Relaxed structures from a DFT study of the asymmetric 48.9° grain boundary (1 -4 0)/(-10 -2 7) (Σ51) in L12 Al3Li

They can include metastable forms and reference structures, such as a clean host or a free molecule. Learned potentials proposed many of the starting structures, and made any amorphous part.

A form of the boundary (288 Al and 96 Li atoms), relaxed in r2SCAN:
384
Lattice="12.0028 0 -0.0106 0 16.4963 0.0001 2.4635 -4.1601 31.9897" pbc="T T T"
Li 0 0 0
Li 8.013 0.005 0.016
Al 6.001 8.248 0
Al 10.003 8.244 -0.002
Al 1.972 8.252 0.004
Al 1.99 1.94 0.506
Al 6 1.943 0.486
Al 10.006 1.949 0.509
Al 4.012 10.186 0.467
Al 8.006 10.177 0.477
Al 11.999 10.181 0.457
Al 2.009 12.129 0.942
Li 3.986 3.891 0.975
Li 8.01 3.881 0.991
Li 11.995 3.884 0.997
Al 6.001 12.121 0.96
Al 10.003 12.126 0.958
Al 6.003 5.817 1.442
Al 4.001 14.065 1.436
Al 8 14.066 1.442
Al 12.005 14.059 1.439
Al 1.993 5.824 1.467
Al 10.008 5.816 1.468
Li 3.992 7.775 1.934
Li 8.012 7.767 1.945
Li 12.009 7.762 1.936
Al 2 16.008 1.936
Al 5.999 16.013 1.937
Al 9.996 16.02 1.949
Al 3.999 1.459 2.421
Al 8.003 1.469 2.443
Al 2.009 9.711 2.404
Al 5.991 9.704 2.441
Al 10.016 9.691 2.421
Al 11.983 1.461 2.457
Al 1.979 3.404 2.934
Al 5.996 3.386 2.903
Li 7.991 11.622 2.907
Li 12.002 11.624 2.86
Li 4.017 11.651 2.923
Al 10.014 3.41 2.987
Al 3.979 5.325 3.401
Al 8.012 5.33 3.391
Al 12.017 5.325 3.41
Al 2.032 13.558 3.373
Al 6.01 13.562 3.382
Al 9.969 13.575 3.398
Al 5.997 7.26 3.823
Li 4.013 15.531 3.84
Li 7.998 15.525 3.846
Li 11.991 15.502 3.81
Al 2.011 7.297 3.871
Al 10.029 7.271 3.877
Al 12.042 9.233 4.333
Al 2.003 0.983 4.379
Al 5.999 0.98 4.382
Al 3.945 9.249 4.371
Al 8.026 9.217 4.373
Al 9.932 0.975 4.45
Li 3.93 2.899 4.839
Al 9.949 11.149 4.84
Li 8.031 2.94 4.901
Al 2.054 11.178 4.872
Al 6.002 11.197 4.92
Li 11.989 2.956 4.957
Al 12.007 13.09 5.221
Al 5.989 4.843 5.254
Al 2.014 4.839 5.422
Al 10.03 4.883 5.434
Al 4.017 13.111 5.406
Al 8.016 13.055 5.382
Li 8.034 6.826 5.717
Li 12.09 6.76 5.716
Al 2.037 15.064 5.707
Al 6.055 15.07 5.717
Li 3.89 6.838 5.823
Al 9.892 15.051 5.844
Al 11.972 0.457 6.117
Al 5.95 8.72 6.075
Al 10.142 8.72 6.232
Al 3.992 0.44 6.316
Al 7.951 0.53 6.419
Li 1.934 8.779 6.506
Al 5.905 2.516 6.633
Al 11.986 10.771 6.639
Al 1.961 2.304 6.986
Li 7.95 10.455 7.021
Al 4.048 4.432 7.238
Li 4.096 10.676 7.223
Al 10.058 12.644 7.246
Li 10.055 2.512 7.328
Al 7.992 4.551 7.288
Al 2.028 12.765 7.278
Al 6.026 12.768 7.388
Al 12.005 4.526 7.451
Al 5.997 6.314 7.478
Al 11.999 14.614 7.507
Al 1.936 6.349 7.947
Al 7.927 14.691 7.865
Al 11.096 7.141 8.174
Al 5.173 15.351 8.206
Li 2.397 -0.84 8.499
Li 8.281 7.298 8.624
Al 5.895 8.874 8.643
Al 12.08 0.676 8.669
Al 7.466 2.208 8.679
Al 1.444 10.475 8.801
Li 4.491 1.83 8.971
Li 9.372 0.299 9.129
Al 2.313 3.929 9.15
Al 3.237 8.494 9.13
Li 10.528 10.064 9.096
Al 8.353 12.186 9.178
Al 9.92 5.024 9.296
Al 3.928 13.269 9.261
Al 5.846 11.434 9.819
Li 11.822 3.175 9.922
Al 5.172 6.603 9.897
Al 6.732 -0.125 10.029
Al 7.203 4.713 9.986
Li 1.218 12.996 10.026
Al 11.215 14.884 9.972
Al 12.654 8.119 10.05
Al 7.931 9.597 10.275
Al 1.948 1.381 10.378
Al 8.591 14.462 10.574
Al 9.225 2.751 10.671
Li 2.563 6.197 10.664
Al 9.968 7.609 10.743
Al 3.27 11.004 10.704
Li 3.969 -0.615 10.787
Al 4.52 4.194 10.941
Al 10.518 12.465 10.998
Al 11.236 0.847 11.239
Li 5.22 9.072 11.234
Al 5.913 13.916 11.227
Al 11.886 5.67 11.305
Li 6.54 2.324 11.389
Al 12.546 10.58 11.393
Al 7.256 7.133 11.568
Al 1.253 -1.07 11.657
Al 1.867 3.752 11.824
Li 7.866 11.998 11.828
Al 8.584 0.368 12.012
Al 2.574 8.618 11.962
Al 3.227 13.469 12.043
Li 9.206 5.195 12.052
Al 3.902 1.822 12.249
Al 9.912 10.041 12.216
Al 4.567 6.643 12.524
Li 10.54 -1.576 12.569
Al 5.227 11.525 12.613
Al 5.899 -0.121 12.731
Al 11.207 3.27 12.652
Li 11.9 8.131 12.752
Al 6.55 4.724 12.902
Al 12.556 12.982 12.902
Al 7.254 9.558 13.045
Li 1.233 1.342 13.122
Al 1.871 6.186 13.294
Al 7.87 14.425 13.26
Al 8.533 2.791 13.398
Li 2.541 11.042 13.399
Al 9.231 7.625 13.533
Al 3.236 -0.609 13.569
Li 3.872 4.228 13.734
Al 9.89 12.473 13.726
Al 4.56 9.086 13.914
Al 10.553 0.847 13.955
Al 11.216 5.693 14.035
Li 5.226 13.949 14.012
Al 5.885 2.301 14.204
Al 11.879 10.549 14.199
Al 12.567 -1.104 14.393
Li 6.576 7.149 14.381
Al 7.228 11.988 14.542
Al 1.21 3.747 14.574
Li 7.877 0.355 14.716
Al 1.886 8.61 14.706
Al 8.544 5.203 14.843
Al 2.557 13.46 14.839
Al 3.22 1.806 15.028
Li 9.216 10.043 15.009
Al 9.88 -1.601 15.23
Al 3.891 6.652 15.221
Al 4.557 11.516 15.328
Li 10.546 3.262 15.361
Al 5.217 -0.128 15.505
Al 11.213 8.116 15.491
Al 5.886 4.718 15.665
Li 11.89 12.96 15.668
Al 6.559 9.561 15.839
Al 12.557 1.31 15.853
Al 7.219 -2.08 15.996
Li 13.22 6.168 15.985
Al 1.881 11.026 16.139
Al 7.879 2.776 16.153
Li 2.548 -0.624 16.323
Al 8.552 7.618 16.327
Al 3.225 4.22 16.501
Al 9.221 12.464 16.487
Li 3.892 9.075 16.631
Al 9.881 0.821 16.663
Al 10.547 5.685 16.771
Al 4.558 13.937 16.762
Li 5.222 2.294 16.983
Al 11.218 10.53 16.964
Al 5.894 7.133 17.149
Al 11.881 -1.124 17.153
Al 12.552 3.727 17.286
Li 6.561 11.982 17.275
Al 13.228 8.59 17.418
Al 7.21 0.349 17.45
Li 7.862 5.187 17.611
Al 1.871 13.441 17.599
Al 2.559 1.788 17.793
Al 8.553 10.035 17.787
Li 9.212 -1.612 17.98
Al 3.222 6.644 17.957
Al 3.885 11.49 18.037
Al 9.878 3.251 18.078
Al 4.548 -0.137 18.266
Li 10.565 8.108 18.257
Al 11.202 12.946 18.423
Al 5.207 4.711 18.459
Li 11.897 1.295 18.593
Al 5.905 9.545 18.593
Al 6.568 -2.089 18.732
Al 12.567 6.15 18.698
Al 7.184 2.778 18.947
Li 13.205 10.995 18.87
Al 1.882 -0.646 19.09
Al 7.888 7.613 19.09
Li 2.538 4.205 19.24
Al 3.231 9.067 19.34
Al 8.539 12.458 19.261
Al 9.211 0.812 19.379
Li 3.898 13.913 19.423
Al 9.871 5.693 19.468
Al 10.536 10.514 19.743
Al 4.526 2.295 19.776
Al 11.211 -1.132 19.948
Li 5.232 7.142 19.94
Al 11.863 3.719 20.03
Al 5.854 11.969 19.98
Li 6.572 0.338 20.164
Al 12.571 8.585 20.167
Al 13.185 13.407 20.335
Al 7.182 5.203 20.424
Al 1.892 1.756 20.599
Li 7.898 10.013 20.603
Al 2.552 6.666 20.687
Al 8.525 -1.58 20.765
Li 9.218 3.265 20.758
Al 3.202 11.49 20.753
Al 3.92 -0.129 20.993
Al 9.918 8.143 21.051
Al 4.47 4.728 21.249
Li 10.469 12.952 21.205
Al 11.168 1.332 21.287
Li 11.875 6.14 21.328
Al 5.213 9.586 21.321
Al 5.847 -2.126 21.418
Al 12.49 10.956 21.614
Al 6.507 2.74 21.717
Al 1.784 4.217 21.942
Al 3.223 -2.548 22.019
Li 13.22 -0.66 21.966
Al 7.235 7.623 22.006
Al 7.706 12.462 21.963
Al 9.266 5.734 22.095
Li 2.616 9.161 22.07
Al 8.592 0.903 22.173
Al 10.51 -0.933 22.731
Al 4.518 7.312 22.696
Al 6.085 0.15 22.813
Al 12.125 8.408 22.842
Li 3.91 2.272 22.896
Al 11.201 3.842 22.862
Li 5.066 12.038 22.863
Li 9.947 10.507 23.02
Al 12.994 1.862 23.19
Al 8.543 3.462 23.349
Al 6.972 10.128 23.313
Al 2.358 11.66 23.323
Li 6.157 5.039 23.368
Li 12.041 13.176 23.493
Al 9.265 -3.015 23.786
Al 3.342 5.196 23.818
Al 12.502 5.987 24.045
Al 6.511 -2.354 24.127
Al 2.439 -2.278 24.485
Al 8.441 6.022 24.514
Al 2.433 7.81 24.541
Al 8.412 -0.431 24.604
Al 12.41 -0.429 24.714
Al 4.38 -0.308 24.746
Al 6.446 7.785 24.703
Li 4.383 9.825 24.664
Li 10.342 1.661 24.768
Al 10.39 7.904 24.754
Li 6.488 1.881 24.971
Al 12.477 10.032 25.006
Al 2.452 1.566 25.353
Al 8.533 9.821 25.358
Li 12.504 3.557 25.486
Al 6.487 11.806 25.573
Al 10.446 11.896 25.676
Al 4.296 3.617 25.76
Al 8.488 3.617 25.917
Al 2.466 11.88 25.875
Al 4.546 -2.715 26.147
Li 10.548 5.498 26.169
Al 8.383 -2.734 26.275
Al 12.401 -2.728 26.285
Li 6.404 5.511 26.274
Li 2.348 5.576 26.276
Al 10.421 -0.775 26.586
Al 6.422 -0.718 26.61
Al 4.408 7.454 26.558
Al 12.424 7.498 26.569
Al 8.449 7.494 26.737
Al 2.431 -0.754 26.771
Li 2.449 9.38 27.035
Al 8.436 1.139 27.072
Al 12.384 1.158 27.12
Li 6.407 9.396 27.091
Al 4.489 1.187 27.151
Li 10.508 9.438 27.153
Al 4.506 11.361 27.542
Al 6.412 3.119 27.618
Al 10.493 3.087 27.621
Al 8.439 11.356 27.61
Al 12.435 11.354 27.613
Al 2.396 3.103 27.659
Li 6.44 -3.188 28.146
Al 12.427 5.04 28.121
Al 4.409 5.066 28.115
Li 2.447 -3.166 28.181
Li 10.425 -3.194 28.152
Al 8.441 5.077 28.169
Al 4.469 -1.239 28.594
Al 8.428 -1.225 28.61
Al 12.406 -1.221 28.619
Al 2.421 7.012 28.582
Al 6.426 7.007 28.601
Al 10.459 7.011 28.591
Al 4.424 8.927 29.005
Li 2.436 0.712 29.132
Li 6.447 0.714 29.085
Li 10.421 0.686 29.068
Al 12.459 8.933 29.058
Al 8.442 8.95 29.089
Al 2.455 10.875 29.535
Al 6.435 10.867 29.549
Al 4.422 2.645 29.571
Al 8.447 2.633 29.551
Al 12.429 2.626 29.588
Al 10.439 10.878 29.57
Al 4.442 -3.684 30.043
Li 6.426 4.569 30.047
Al 8.439 -3.677 30.055
Al 12.438 -3.672 30.056
Li 2.429 4.575 30.055
Li 10.446 4.562 30.057
Al 6.438 -1.729 30.55
Al 4.43 6.52 30.523
Al 8.435 6.519 30.55
Al 12.445 6.512 30.525
Al 2.433 -1.722 30.553
Al 10.437 -1.729 30.556
Al 4.435 0.21 31.034
Al 8.437 0.216 31.032
Al 12.429 0.208 31.05
Li 10.452 8.446 31.017
Li 2.443 8.452 30.995
Li 6.428 8.455 31.001
Al 2.439 2.155 31.535
Al 6.431 2.16 31.515
Al 10.426 2.151 31.525
Al 4.432 10.387 31.483
Al 8.438 10.393 31.506
Al 12.448 10.397 31.486
Li 6.425 12.331 31.976

A form of the boundary (276 Al and 92 Li atoms), relaxed in r2SCAN:
368
Lattice="12.0028 0 -0.0049 0 16.4963 0.0089 1.1335 -1.1035 30.7027" pbc="T T T"
Al 6.001 0 0
Al 10.019 0.004 0
Al 7.989 8.242 0.005
Li 3.978 1.94 0.481
Li 8.02 1.941 0.493
Li 12.002 1.947 0.498
Al 2.006 10.172 0.472
Al 6.002 10.175 0.466
Al 9.996 10.176 0.465
Al 12.002 12.108 0.949
Al 1.997 3.887 0.991
Al 5.995 3.871 0.965
Al 10.013 3.88 0.989
Al 3.999 12.108 0.952
Al 7.999 12.112 0.955
Al 6.004 14.06 1.441
Li 3.998 5.838 1.465
Li 8.004 5.83 1.468
Li 12.008 5.827 1.467
Al 2 14.068 1.454
Al 9.996 14.077 1.458
Al 2.015 7.771 1.946
Al 10.008 7.765 1.935
Al 4.004 16.01 1.933
Al 8.002 16.016 1.945
Al 5.992 7.769 1.964
Al 11.988 16.01 1.96
Al 5.989 1.448 2.419
Li 7.997 9.685 2.439
Li 11.993 9.67 2.404
Al 1.974 1.458 2.474
Al 10.022 1.471 2.498
Li 4.009 9.695 2.458
Al 3.978 3.389 2.925
Al 8.006 3.383 2.906
Al 12.019 3.393 2.932
Al 2.032 11.603 2.869
Al 6.003 11.603 2.89
Al 9.975 11.629 2.898
Li 11.999 13.529 3.297
Li 4.03 13.558 3.329
Li 7.99 13.573 3.341
Al 2.014 5.346 3.405
Al 5.981 5.325 3.354
Al 10.025 5.324 3.392
Al 3.947 7.312 3.943
Al 8.015 7.283 3.893
Al 12.035 7.288 3.873
Al 2.016 15.51 3.879
Al 6.017 15.524 3.875
Al 9.923 15.523 3.932
Li 3.91 0.953 4.375
Li 8.033 1.002 4.42
Al 6 9.242 4.437
Al 9.964 9.212 4.404
Al 2.044 9.253 4.404
Li 11.996 1.007 4.493
Al 12 11.119 4.728
Al 5.983 2.893 4.783
Al 2.005 2.925 4.95
Al 10.034 2.959 4.937
Al 7.992 11.123 4.869
Al 4.018 11.165 4.924
Li 8.014 4.872 5.211
Li 12.094 4.883 5.248
Al 2.034 13.1 5.208
Al 6.068 13.119 5.232
Li 3.904 4.913 5.342
Al 9.91 13.118 5.298
Al 5.986 6.784 5.615
Al 11.984 14.953 5.576
Al 10.061 6.772 5.711
Al 4.052 14.931 5.773
Al 7.976 15.099 5.939
Al 1.975 6.891 5.959
Al 5.883 0.553 6.144
Li 11.977 8.801 6.132
Li 7.958 8.56 6.567
Li 1.921 0.305 6.653
Li 4.107 8.751 6.718
Al 10.021 10.748 6.721
Li 10.044 0.597 6.84
Al 4.035 2.542 6.768
Al 8.014 2.65 6.822
Al 1.991 10.824 6.783
Al 6.034 10.854 6.901
Al 11.98 2.701 6.995
Al 6.004 4.388 7.005
Al 11.98 12.651 7.006
Al 1.89 4.567 7.442
Al 7.978 12.77 7.364
Al 11.103 5.319 7.691
Al 5.189 13.437 7.731
Li 2.335 13.732 8.018
Li 8.297 5.476 8.08
Al 11.912 15.281 8.137
Al 7.411 0.351 8.226
Al 5.906 7 8.174
Al 1.458 8.568 8.268
Li 4.48 -0.054 8.512
Al 2.284 2.124 8.681
Al 3.254 6.65 8.663
Li 10.518 8.205 8.679
Al 8.37 10.316 8.709
Al 9.285 14.954 8.657
Al 9.913 3.196 8.844
Al 3.918 11.365 8.76
Li 11.821 1.327 9.423
Al 5.174 4.738 9.418
Al 5.852 9.557 9.351
Al 7.213 2.855 9.519
Li 1.191 11.103 9.513
Al 11.171 13.021 9.462
Al 0.667 6.264 9.58
Al 6.686 14.522 9.568
Al 7.926 7.725 9.802
Al 1.88 16.013 9.817
Al 8.576 12.599 10.096
Al 9.221 0.902 10.194
Li 2.562 4.355 10.176
Al 3.254 9.108 10.203
Al 9.972 5.737 10.251
Li 3.928 13.998 10.285
Al 4.517 2.337 10.459
Al 10.516 10.598 10.519
Al 11.894 3.812 10.84
Li 5.217 7.208 10.774
Al 5.902 12.045 10.752
Al 11.24 15.484 10.764
Li 6.53 0.476 10.925
Al 0.552 8.714 10.906
Al 7.26 5.277 11.089
Al 1.253 13.568 11.136
Al 1.866 1.89 11.339
Li 7.859 10.124 11.352
Al 2.576 6.749 11.524
Al 8.581 15.005 11.522
Li 9.212 3.344 11.595
Al 3.223 11.582 11.556
Al 3.897 -0.049 11.733
Al 9.918 8.172 11.733
Al 4.573 4.778 12.05
Al 5.216 9.648 12.14
Li 10.553 13.058 12.067
Al 11.209 1.413 12.171
Al 5.9 14.508 12.239
Li 11.908 6.265 12.272
Al 6.563 2.858 12.422
Al 0.567 11.112 12.405
Al 7.25 7.694 12.563
Li 1.249 15.97 12.611
Al 1.876 4.323 12.825
Al 7.872 12.565 12.773
Al 8.544 0.929 12.921
Li 2.55 9.17 12.927
Al 9.241 5.766 13.049
Al 3.245 14.009 13.069
Li 3.881 2.365 13.249
Al 9.894 10.621 13.224
Al 4.563 7.222 13.462
Li 5.231 12.079 13.538
Al 10.556 15.487 13.466
Al 11.221 3.836 13.577
Al 5.884 0.433 13.703
Al 11.904 8.685 13.708
Li 6.584 5.291 13.897
Al 0.579 13.534 13.874
Al 1.213 1.888 14.084
Al 7.222 10.126 14.056
Al 1.891 6.738 14.248
Li 7.876 14.986 14.243
Al 8.558 3.348 14.377
Al 2.573 11.584 14.351
Al 3.226 -0.063 14.511
Li 9.232 8.184 14.503
Al 3.892 4.803 14.745
Al 9.885 13.039 14.723
Li 10.554 1.413 14.895
Al 4.56 9.648 14.879
Al 11.229 6.246 15.02
Al 5.222 14.489 15.019
Al 5.904 2.861 15.164
Li 11.908 11.106 15.156
Al 12.563 -0.543 15.347
Al 6.562 7.705 15.352
Li 1.216 4.304 15.547
Al 7.219 12.548 15.54
Al 7.901 0.921 15.684
Al 1.895 9.163 15.684
Al 8.564 5.761 15.825
Li 2.569 13.996 15.808
Al 3.239 2.371 15.981
Al 9.232 10.606 15.959
Li 3.892 7.225 16.201
Al 9.897 15.473 16.193
Al 4.566 12.062 16.327
Al 10.551 3.826 16.353
Li 5.248 0.424 16.46
Al 11.233 8.671 16.455
Al 5.902 5.283 16.648
Al 11.91 13.522 16.62
Al 12.545 1.875 16.83
Li 6.54 10.118 16.806
Al 1.22 6.725 16.996
Al 7.24 14.976 17
Al 1.903 11.574 17.127
Al 2.568 -0.077 17.237
Li 7.893 3.331 17.165
Al 8.56 8.187 17.242
Al 3.229 4.788 17.48
Li 9.243 13.044 17.454
Al 9.879 1.401 17.634
Al 3.883 9.643 17.655
Li 10.573 6.239 17.777
Al 4.58 14.481 17.783
Al 5.252 2.844 17.931
Al 11.248 11.087 17.878
Li 11.875 -0.56 18.093
Al 5.873 7.716 18.141
Al 12.557 4.298 18.299
Al 6.561 12.552 18.282
Li 1.215 9.145 18.432
Al 7.223 0.901 18.465
Al 1.915 13.996 18.533
Li 2.571 2.352 18.637
Al 7.908 5.761 18.564
Al 8.55 10.632 18.654
Al 3.205 7.238 18.97
Al 9.226 15.458 18.97
Al 9.901 3.828 19.148
Li 3.911 12.066 19.108
Al 4.543 0.404 19.182
Al 10.548 8.66 19.18
Li 5.265 5.285 19.351
Al 11.258 13.519 19.364
Al 11.87 1.841 19.568
Al 5.864 10.132 19.615
Al 12.572 6.696 19.797
Li 6.593 14.933 19.778
Al 1.884 -0.074 19.94
Li 7.907 8.202 19.93
Al 1.23 11.597 19.864
Al 7.222 3.364 19.952
Al 2.607 4.812 20.184
Al 8.606 13.072 20.245
Li 9.196 1.412 20.418
Al 9.87 6.302 20.5
Al 3.152 9.672 20.453
Li 10.562 11.054 20.528
Al 3.903 14.508 20.51
Al 4.548 2.81 20.608
Al 11.244 -0.603 20.887
Al 5.198 7.684 20.902
Al 6.438 0.888 21.136
Al 12.457 9.145 21.124
Al 1.953 2.388 21.241
Li 11.933 4.307 21.191
Al 5.911 12.554 21.185
Al 7.95 10.671 21.285
Li 1.303 14.083 21.281
Al 7.271 5.852 21.353
Al 9.206 4.045 21.943
Al 3.21 12.213 21.86
Al 3.839 0.455 22.047
Al 4.753 5.093 21.995
Li 2.605 7.205 22.025
Al 9.87 8.759 22.041
Al 10.84 13.285 22.023
Li 8.644 15.464 22.192
Al 11.666 6.842 22.436
Al 7.218 8.409 22.53
Al 5.713 15.058 22.477
Al 1.212 0.128 22.567
Li 4.826 9.934 22.624
Li 10.789 1.677 22.685
Al 7.935 1.972 22.972
Al 2.02 10.09 23.012
Al 5.146 2.639 23.34
Al 11.234 10.842 23.261
Al 1.143 2.759 23.698
Al 7.12 11.021 23.699
Al 1.144 12.709 23.708
Al 7.09 4.556 23.803
Al 11.132 4.586 23.921
Al 5.11 12.76 23.882
Al 9.089 12.867 23.936
Li 3.08 14.812 23.863
Al 3.103 4.662 23.982
Li 9.016 6.658 23.985
Li 5.166 6.85 24.137
Li 11.203 15.105 24.051
Li 1.147 6.609 24.571
Al 7.241 14.857 24.56
Al 11.149 8.518 24.744
Al 5.148 0.31 24.765
Al 9.072 0.479 24.931
Al 3.063 8.637 24.993
Al 1.14 0.457 25.128
Al 7.138 8.625 25.089
Al 3.214 2.292 25.406
Li 9.22 10.497 25.362
Al 7.055 2.291 25.471
Al 11.089 2.31 25.496
Li 1.03 10.526 25.456
Li 5.11 10.537 25.493
Al 9.106 4.244 25.78
Al 5.132 4.286 25.835
Al 3.089 12.45 25.766
Al 11.119 12.485 25.754
Al 7.14 12.517 25.921
Al 1.124 4.29 25.976
Li 1.127 14.403 26.211
Al 3.159 6.198 26.3
Al 7.124 6.167 26.266
Al 11.08 6.156 26.3
Li 5.091 14.407 26.284
Li 9.214 14.456 26.329
Al 3.2 -0.114 26.772
Al 7.106 -0.115 26.828
Al 11.108 -0.1 26.824
Al 1.089 8.121 26.831
Al 5.109 8.127 26.811
Al 9.177 8.097 26.761
Al 3.098 10.085 27.311
Al 7.142 10.085 27.35
Al 11.11 10.064 27.298
Li 5.134 1.837 27.363
Li 1.125 1.88 27.406
Li 9.093 1.851 27.374
Al 3.149 3.78 27.806
Al 7.121 3.806 27.814
Al 11.092 3.806 27.834
Al 1.104 12.016 27.772
Al 5.118 12.027 27.798
Al 9.146 12.021 27.779
Li 9.115 5.715 28.246
Al 3.102 13.938 28.206
Al 11.15 13.952 28.23
Li 1.131 5.74 28.3
Li 5.126 5.724 28.265
Al 7.134 13.962 28.284
Al 1.136 -0.601 28.744
Al 7.132 7.64 28.74
Al 5.122 -0.606 28.759
Al 9.12 -0.601 28.771
Al 3.116 7.645 28.768
Al 11.108 7.639 28.757
Al 3.127 1.333 29.246
Al 11.124 1.342 29.25
Li 1.115 9.582 29.236
Li 5.12 9.579 29.236
Li 9.126 9.571 29.238
Al 7.12 1.349 29.262
Al 5.124 3.298 29.749
Al 3.111 11.529 29.714
Al 7.128 11.538 29.739
Al 11.127 11.523 29.713
Al 1.121 3.301 29.754
Al 9.125 3.302 29.752
Al 3.128 5.234 30.239
Al 7.122 5.235 30.237
Al 11.118 5.238 30.232
Li 1.122 13.463 30.205
Li 5.104 13.469 30.21
Li 9.146 13.47 30.222
Al 3.105 -1.09 30.695
Al 1.133 7.145 30.703
Al 5.135 7.168 30.699
